Computed properties of TaTi2O6 (P42/mnm)

The starting structure is a guess, made by putting other elements into another crystal's structure, and relaxing or resizing it with learned potentials.

Method
We optimised the atoms and lattice with plane-wave r2SCAN in our DFT code, keeping the symmetry. We then ran PBEsol+SOC (VASP) on the result. For comparison we relaxed it with PBEsol (our DFT code).

Computing times, on virtual CPUs of a shared AMD EPYC server
Method | k-points | One run
r2SCAN (our DFT code) | 7×7×4 | 1.7 min on 1 CPU
r2SCAN (VASP) | 7×7×4 | not given
PBEsol (our DFT code) | 7×7×4 | 68 s on 1 CPU
PBEsol+SOC (VASP) | 7×7×4 | not given
r2SCAN+D3(BJ)-ATM (our DFT code) | 7×7×4 | 68 s on 1 CPU
mTASK (VASP) | 7×7×4 | not given
HSEsol (our DFT code) | 4×4×2 | 76 s on 2 CPUs
HSE06 (our DFT code) | 7×7×4 | 67 s on 12 CPUs
HSE06 (VASP) | 4×4×2 | not given
PBEsol+DMFT (w2dynamics) | 8×8×4 | not given
One run is the wall time to compute the 18-atom cell from scratch, at fixed geometry with those k-points, plus any analysis of its bands, orbitals and charges, which differs between methods. DMFT's k-points and times are for primitive cells, which can have fewer atoms, and one run covers its bands and all the iterations of its loop.

r2SCAN tends to overstate a metal's moments. r2SCAN often misses the gap of magnetic compounds like this one. The spins were started parallel, and another order may lie lower.

Structure
The crystal is tetragonal (P42/mnm). Its primitive cell in fractional coordinates:
a, b, c = 4.69, 4.69, 8.98 Å; α, β, γ = 90°, 90°, 90°
O 0.2991 0.2991 0
O 0.7009 0.7009 0
O 0.2009 0.7991 0.5
O 0.7991 0.2009 0.5
O 0.3011 0.3011 0.3353
O 0.6989 0.6989 0.6647
O 0.1989 0.8011 0.8353
O 0.8011 0.1989 0.1647
O 0.6989 0.6989 0.3353
O 0.3011 0.3011 0.6647
O 0.8011 0.1989 0.8353
O 0.1989 0.8011 0.1647
Ti 0 0 0.3383
Ti 0 0 0.6617
Ti 0.5 0.5 0.8383
Ti 0.5 0.5 0.1617
Ta 0 0 0
Ta 0.5 0.5 0.5

Properties
Property | r2SCAN | PBEsol | PBEsol+SOC
Formation energy (eV/atom) | −3.219 | −3.015 | n/a
Spin moment per atom (μB) | 0.11 | 0.09 | 0.11
Volume per atom (Å³) | 10.97 | 10.85 | n/a
Bulk modulus (GPa) | n/a | 224 | n/a

It has no band gap in r2SCAN, and the states at the Fermi level are mainly Ti d. mTASK in the program VASP disagrees on the band gap, giving 0.26 eV. Dynamical mean-field theory (PBEsol+DMFT in w2dynamics; U = 4.6 eV and J = 0.57 eV on Ti d; a static U of 8 eV on O p) describes the paramagnet at 600 K. Such results depend on U and J, and some true Mott insulators stay metals. The paramagnet is a Fermi liquid. It has a mass enhancement of 1.6 and no large unscreened d moment.

Stability
At 0 K, PBEsol finds no imaginary vibration at the zone centre.